Relaxed point defects in In3GaSb4 (I-42m)

Each is one defect in a periodic cell, named by the atoms that it adds and removes. Nearby atoms may have rearranged, and its site needn't be the most stable one. Unless it was free, the lattice is the bulk crystal's, which may come from another functional.

One interstitial N atom (Ga16In48NSb64, charge +1), loosely relaxed in r2SCAN+rVV10:
129
Lattice="0 -12.8386 -12.8131 -12.8386 0 -12.8131 12.8386 0 -12.8131" pbc="T T T"
In 3.001 -12.817 -35.037
Sb 1.349 -10.986 -33.425
N -0.283 -11.73 -32.35
In 3.242 -9.548 -31.881
Sb -1.352 -11.035 -30.683
Sb 4.903 -11.321 -30.453
Sb 1.574 -7.797 -30.433
In 3.234 -12.832 -28.794
In -6.393 -9.662 -28.837
In 6.424 -9.637 -28.784
In 0.135 -9.548 -28.8
In -3.191 -6.419 -28.838
Sb -4.656 -11.233 -27.274
Sb -1.672 -8.128 -27.198
Sb 4.746 -8.078 -27.158
Sb 1.695 -11.173 -27.145
Sb 8.093 -11.185 -27.142
Sb 1.676 -4.692 -27.12
Ga -3.201 -9.683 -25.682
In 0.021 -6.465 -25.655
In -6.427 -12.805 -25.62
Ga -9.639 -9.667 -25.611
Ga 3.238 -9.632 -25.623
Ga 9.616 -9.637 -25.619
In -6.419 -6.46 -25.612
Ga -3.215 -3.236 -25.638
In -0.013 -0.013 -25.616
Sb -1.682 -11.173 -24.087
Sb 4.754 -11.171 -24.079
Sb 11.16 -11.159 -24.072
Sb -4.758 -8.196 -24.111
Sb 1.689 -8.125 -24.084
Sb 8.103 -8.082 -24.084
Sb -1.723 -4.853 -24.14
Sb 4.728 -4.725 -24.071
Sb -8.207 -11.216 -23.992
Sb 1.643 -1.676 -24.027
In 0.027 -3.406 -22.523
In -6.456 -9.679 -22.421
In 0.005 -9.654 -22.429
In 6.442 -9.638 -22.439
In -3.232 -6.519 -22.448
In 3.237 -6.459 -22.436
In -9.633 -6.412 -22.407
In -6.416 -3.227 -22.427
In -3.18 0 -22.406
Sb -1.7 -1.883 -20.907
Sb -4.908 -11.328 -20.751
Sb 1.54 -11.32 -20.766
Sb 7.972 -11.31 -20.767
Sb -7.978 -7.985 -20.76
Sb -1.552 -8.008 -20.763
Sb 4.903 -7.983 -20.766
Sb 11.251 -7.842 -20.804
Sb -4.956 -5.009 -20.81
Sb 1.542 -4.964 -20.76
Sb 7.908 -4.828 -20.766
Sb 4.821 -1.529 -20.723
In 9.561 -9.512 -19.283
Ga -0.082 -0.748 -19.262
In -3.232 -9.662 -19.194
In 3.214 -9.647 -19.213
Ga -6.464 -6.472 -19.203
Ga -0.016 -6.483 -19.233
Ga 6.418 -6.42 -19.248
In -3.334 -3.412 -19.186
In 3.253 -3.334 -19.213
In -9.625 -3.205 -19.202
In 9.62 -3.198 -19.207
Ga 6.401 -0.019 -19.212
Sb -1.534 -11.331 -17.665
Sb 4.907 -11.327 -17.685
Sb -4.91 -7.974 -17.659
Sb 1.522 -7.982 -17.669
Sb 7.925 -7.917 -17.662
Sb -1.537 -4.966 -17.664
Sb 11.313 -4.871 -17.67
Sb -7.901 -4.844 -17.667
Sb -4.848 -1.527 -17.722
Sb 7.931 -1.534 -17.657
Sb 4.912 -4.958 -17.639
Sb 1.609 -1.708 -17.564
In -3.016 -0.001 -16.224
In 3.208 -12.832 -16.025
In -0.013 -9.648 -16.008
In -3.233 -6.456 -15.993
In 3.22 -6.494 -15.998
In -9.571 -6.307 -15.955
In -0.018 -3.345 -15.952
In -12.833 -3.199 -16.008
In -6.386 -3.15 -16.003
In 6.426 -3.239 -16.011
In 9.621 -0.011 -16.007
Sb -4.747 -4.732 -14.364
Sb -1.645 -1.661 -14.403
Sb 1.665 -11.179 -14.348
Sb 4.761 -8.163 -14.336
Sb -1.684 -8.116 -14.34
Sb 1.704 -4.814 -14.326
Sb 8.092 -4.778 -14.349
Sb -8.097 -1.651 -14.349
Sb 4.75 -1.708 -14.348
Sb 11.151 -1.688 -14.346
Ga -3.234 -3.156 -12.863
In -6.421 -6.395 -12.799
In -0.032 -6.419 -12.794
Ga -9.621 -3.161 -12.781
Ga 3.214 -3.237 -12.813
In 0.009 -0.014 -12.797
In 6.431 -0.035 -12.784
Sb 1.698 -8.071 -11.291
Sb 4.747 -4.76 -11.266
Sb -1.698 -4.675 -11.308
Sb -4.753 -1.658 -11.273
Sb 1.698 -1.694 -11.272
Sb 8.127 -1.704 -11.249
In -0.082 -9.487 -9.684
In -3.263 -6.315 -9.656
In -6.468 -3.152 -9.616
In -0.007 -3.195 -9.618
In -3.217 0.001 -9.607
In 3.218 -0.009 -9.613
Sb 1.533 -4.864 -7.954
Sb 4.892 -1.549 -7.958
Sb -1.541 -1.533 -7.949
Ga -0.009 -6.381 -6.424
Ga -0.003 -0.005 -6.417
Ga 6.425 -0.009 -6.436
Sb 1.526 -1.523 -4.86
